Relaxed structures: Fm-3m CdF2(111) on F-43m GaP(111)A

4 cells of CdF2(111) on 4 of GaP(111)A, with [1-10] along [10-1]; the film is strained by +1.0% and +1.0% in the plane and −1.1% along its normal. The learned potential PET-MAD placed the film on the substrate, for up to three pairs of terminations. DFT then relaxed up to 6 Å on each side of the interface, with the rest of the substrate held and the rest of the film rigid, and the same atoms of each slab alone.

The interface (24 Cd, 48 F, 32 Ga and 32 P atoms), relaxed in r2SCAN+rVV10:
136
Lattice="7.6854 0 0 3.8427 6.6558 0 0 0 56" pbc="T T F"
P 1.968 1.134 6.818
P 5.723 1.132 6.816
P 3.847 4.384 6.814
Ga 7.689 1.789 7.833
Ga 3.846 2.219 7.812
Ga 5.399 5.758 7.828
Ga 9.983 5.757 7.832
P 3.846 2.219 10.171
P 7.688 2.243 10.153
P 5.787 5.536 10.151
P 9.59 5.536 10.151
Ga 0.003 0.001 10.943
Ga 3.846 0.019 10.938
Ga 1.941 3.321 10.939
Ga 5.75 3.321 10.939
P 0 0 13.3
P 3.843 0 13.3
P 1.921 3.328 13.3
P 5.764 3.328 13.3
Ga 1.921 1.109 14.084
Ga 5.764 1.109 14.084
Ga 3.843 4.437 14.084
Ga 7.685 4.437 14.084
P 1.921 1.109 16.437
P 5.764 1.109 16.437
P 3.843 4.437 16.437
P 7.685 4.437 16.437
Ga 3.843 2.219 17.222
Ga 7.685 2.219 17.222
Ga 5.764 5.546 17.222
Ga 9.607 5.546 17.222
P 3.843 2.219 19.575
P 7.685 2.219 19.575
P 5.764 5.546 19.575
P 9.607 5.546 19.575
Ga 0 0 20.359
Ga 3.843 0 20.359
Ga 1.921 3.328 20.359
Ga 5.764 3.328 20.359
P 0 0 22.712
P 3.843 0 22.712
P 1.921 3.328 22.712
P 5.764 3.328 22.712
Ga 1.921 1.109 23.497
Ga 5.764 1.109 23.497
Ga 3.843 4.437 23.497
Ga 7.685 4.437 23.497
P 7.678 4.415 25.832
P 1.919 1.089 25.862
P 5.739 1.101 25.856
P 3.838 4.416 25.86
Ga 7.673 2.2 26.617
Ga 5.768 5.518 26.638
Ga 9.591 5.527 26.61
Ga 3.824 2.207 26.696
P 7.649 2.161 28.964
P 5.769 5.497 29
P 9.59 5.533 28.952
P 3.754 2.228 29.072
Ga 3.832 6.604 29.671
Ga 7.679 6.631 29.747
Ga 5.745 3.273 29.753
Ga 9.44 3.373 29.864
F 7.942 4.266 31.004
F 3.777 0.16 31.664
F 2.293 2.998 31.691
F 5.579 3.2 31.676
P 11.468 6.577 31.934
Cd 1.873 1.043 32.987
Cd 5.692 1.018 32.99
Cd 3.76 4.338 32.986
Cd 7.551 4.36 33.082
F 3.826 2.114 33.668
F 9.329 5.342 33.841
F 7.617 2.347 33.856
F 5.84 5.365 33.874
F 1.87 1.045 35.286
F 5.678 1.017 35.3
F 3.745 4.318 35.284
F 7.588 4.353 35.552
Cd 3.763 2.126 36.101
Cd 7.602 2.135 36.119
Cd 9.513 5.449 36.114
Cd 5.674 5.459 36.13
F 11.446 6.564 36.842
F 1.872 3.214 36.877
F 5.632 3.216 36.875
F 7.597 6.613 36.877
F 3.755 2.129 38.41
F 7.597 2.129 38.41
F 5.676 5.457 38.41
F 9.519 5.457 38.41
Cd 5.676 3.238 39.17
Cd 9.519 3.238 39.17
Cd 7.597 6.566 39.17
Cd 11.44 6.566 39.17
F 1.833 1.019 39.931
F 5.676 1.019 39.931
F 3.755 4.347 39.931
F 7.597 4.347 39.931
F 5.676 3.238 41.48
F 9.519 3.238 41.48
F 7.597 6.566 41.48
F 11.44 6.566 41.48
Cd 1.833 1.019 42.24
Cd 5.676 1.019 42.24
Cd 3.755 4.347 42.24
Cd 7.597 4.347 42.24
F 3.755 2.129 43.001
F 7.597 2.129 43.001
F 5.676 5.457 43.001
F 9.519 5.457 43.001
F 1.834 1.02 44.534
F 5.677 1.02 44.534
F 3.756 4.348 44.534
F 7.598 4.348 44.534
Cd 3.756 2.129 45.301
Cd 7.599 2.129 45.301
Cd 5.678 5.457 45.301
Cd 9.521 5.457 45.301
F 5.679 3.237 46.044
F 9.521 3.237 46.044
F 7.6 6.565 46.044
F 11.443 6.565 46.044
F 3.755 2.127 47.588
F 7.598 2.127 47.588
F 5.677 5.455 47.588
F 9.519 5.455 47.588
Cd 5.679 3.236 48.364
Cd 9.521 3.236 48.364
Cd 7.6 6.563 48.364
Cd 11.443 6.563 48.364
F 1.834 1.015 49.118
F 5.677 1.015 49.118
F 3.755 4.343 49.118
F 7.598 4.343 49.118

The strained slab of Fm-3m CdF2(111) alone (24 Cd and 48 F atoms), relaxed in r2SCAN+rVV10:
72
Lattice="7.6854 0 0 3.8427 6.6558 0 0 0 30.24" pbc="T T F"
F 5.623 3.253 6.719
F 9.465 3.252 6.72
F 7.543 6.58 6.719
F 11.386 6.58 6.721
Cd 1.78 1.033 7.476
Cd 5.622 1.034 7.477
Cd 3.701 4.361 7.476
Cd 7.544 4.362 7.476
F 3.7 2.143 8.229
F 7.543 2.143 8.228
F 5.622 5.471 8.228
F 9.465 5.47 8.227
F 1.778 1.032 9.778
F 5.622 1.033 9.779
F 3.7 4.359 9.778
F 7.543 4.361 9.778
Cd 3.7 2.141 10.531
Cd 7.543 2.142 10.531
Cd 5.621 5.469 10.53
Cd 9.464 5.47 10.53
F 5.621 3.25 11.282
F 9.465 3.251 11.282
F 7.542 6.578 11.282
F 11.386 6.58 11.282
F 3.699 2.14 12.824
F 7.542 2.14 12.824
F 5.621 5.468 12.824
F 9.463 5.468 12.824
Cd 5.621 3.25 13.585
Cd 9.463 3.25 13.585
Cd 7.542 6.578 13.585
Cd 11.385 6.578 13.585
F 1.778 1.031 14.345
F 5.621 1.031 14.345
F 3.699 4.359 14.345
F 7.542 4.359 14.345
F 5.621 3.25 15.894
F 9.463 3.25 15.894
F 7.542 6.578 15.894
F 11.385 6.578 15.894
Cd 1.778 1.031 16.654
Cd 5.621 1.031 16.654
Cd 3.699 4.359 16.654
Cd 7.542 4.359 16.654
F 3.699 2.14 17.415
F 7.542 2.14 17.415
F 5.621 5.468 17.415
F 9.463 5.468 17.415
F 1.779 1.032 18.949
F 5.621 1.032 18.949
F 3.7 4.36 18.949
F 7.543 4.36 18.949
Cd 3.701 2.14 19.716
Cd 7.544 2.14 19.716
Cd 5.622 5.468 19.716
Cd 9.465 5.468 19.716
F 5.623 3.249 20.459
F 9.466 3.249 20.459
F 7.545 6.577 20.459
F 11.387 6.577 20.459
F 3.7 2.139 22.003
F 7.543 2.139 22.003
F 5.621 5.467 22.003
F 9.464 5.467 22.003
Cd 5.623 3.247 22.778
Cd 9.466 3.247 22.778
Cd 7.545 6.575 22.778
Cd 11.387 6.575 22.778
F 1.778 1.027 23.532
F 5.621 1.027 23.532
F 3.7 4.355 23.532
F 7.543 4.355 23.532

The interface (24 Cd, 48 F, 32 Ga and 32 P atoms), relaxed in r2SCAN+rVV10:
136
Lattice="7.6854 0 0 3.8427 6.6558 0 0 0 56" pbc="T T F"
Ga 1.925 3.334 6.843
P 5.766 1.111 7.818
P 1.926 1.246 8.006
P 3.732 4.375 8.008
P 7.801 4.374 8.006
Ga 5.766 5.552 8.345
Ga 3.982 2.147 8.873
Ga 7.555 2.144 8.871
Ga 9.61 5.703 8.872
P 5.767 5.546 10.91
P 3.852 2.216 11.198
P 7.68 2.214 11.197
P 9.609 5.557 11.197
Ga 1.923 3.331 11.908
Ga 5.766 3.366 11.893
Ga 3.878 6.638 11.893
Ga 7.656 6.639 11.894
P 0 0 14.261
P 3.843 0 14.261
P 1.921 3.328 14.261
P 5.764 3.328 14.261
Ga 1.921 1.109 15.045
Ga 5.764 1.109 15.045
Ga 3.843 4.437 15.045
Ga 7.685 4.437 15.045
P 1.921 1.109 17.398
P 5.764 1.109 17.398
P 3.843 4.437 17.398
P 7.685 4.437 17.398
Ga 3.843 2.219 18.183
Ga 7.685 2.219 18.183
Ga 5.764 5.546 18.183
Ga 9.607 5.546 18.183
P 3.843 2.219 20.536
P 7.685 2.219 20.536
P 5.764 5.546 20.536
P 9.607 5.546 20.536
Ga 0 0 21.32
Ga 3.843 0 21.32
Ga 1.921 3.328 21.32
Ga 5.764 3.328 21.32
P 0 0 23.674
P 3.843 0 23.674
P 1.921 3.328 23.674
P 5.764 3.328 23.674
Ga 1.921 1.109 24.458
Ga 5.764 1.109 24.458
Ga 3.843 4.437 24.458
Ga 7.685 4.437 24.458
P 1.911 1.103 26.807
P 5.772 1.103 26.807
P 3.841 4.446 26.807
P 7.686 4.437 26.844
Ga 3.841 2.217 27.533
Ga 7.684 2.199 27.64
Ga 5.747 5.554 27.64
Ga 9.623 5.555 27.643
P 3.84 2.215 29.913
P 7.685 1.981 30.016
P 5.561 5.661 30.016
P 9.813 5.663 30.019
Ga 5.882 3.393 30.244
Ga 9.481 3.398 30.243
Ga 7.685 6.508 30.243
F 1.919 3.324 32.272
F 5.763 3.325 32.273
F 7.684 6.652 32.273
F 3.844 6.654 32.654
Cd 7.684 2.17 33.011
Cd 5.724 5.567 33.011
Cd 9.647 5.566 33.008
Cd 3.841 2.215 33.083
F 7.684 4.434 33.723
F 2.003 1.155 33.804
F 5.68 1.154 33.802
F 3.842 4.338 33.802
F 7.684 2.208 35.296
F 5.757 5.547 35.295
F 9.612 5.546 35.294
F 3.842 2.215 35.412
Cd 1.919 1.105 36.097
Cd 5.764 1.105 36.096
Cd 3.842 4.435 36.096
Cd 7.684 4.434 36.06
F 5.785 3.336 36.833
F 9.584 3.337 36.833
F 7.684 6.627 36.833
F 3.841 6.652 36.832
F 1.92 1.106 38.379
F 5.763 1.106 38.379
F 3.841 4.434 38.379
F 7.684 4.434 38.379
Cd 1.92 3.324 39.139
Cd 5.763 3.324 39.139
Cd 3.841 6.652 39.139
Cd 7.684 6.652 39.139
F 3.841 2.215 39.9
F 7.684 2.215 39.9
F 5.763 5.543 39.9
F 9.605 5.543 39.9
F 1.92 3.324 41.449
F 5.763 3.324 41.449
F 3.841 6.652 41.449
F 7.684 6.652 41.449
Cd 3.841 2.215 42.209
Cd 7.684 2.215 42.209
Cd 5.763 5.543 42.209
Cd 9.605 5.543 42.209
F 1.92 1.106 42.969
F 5.763 1.106 42.969
F 3.841 4.434 42.969
F 7.684 4.434 42.969
F 3.842 2.214 44.503
F 7.685 2.214 44.503
F 5.764 5.542 44.503
F 9.606 5.542 44.503
Cd 1.922 1.106 45.27
Cd 5.764 1.106 45.27
Cd 3.843 4.434 45.27
Cd 7.686 4.434 45.27
F 1.923 3.325 46.013
F 5.766 3.325 46.013
F 3.844 6.653 46.013
F 7.687 6.653 46.013
F 1.921 1.107 47.557
F 5.763 1.107 47.557
F 3.842 4.435 47.557
F 7.685 4.435 47.557
Cd 1.923 3.327 48.332
Cd 5.765 3.327 48.332
Cd 3.844 6.654 48.332
Cd 7.687 6.654 48.332
F 3.842 2.219 49.086
F 7.685 2.219 49.086
F 5.763 5.547 49.086
F 9.606 5.547 49.086
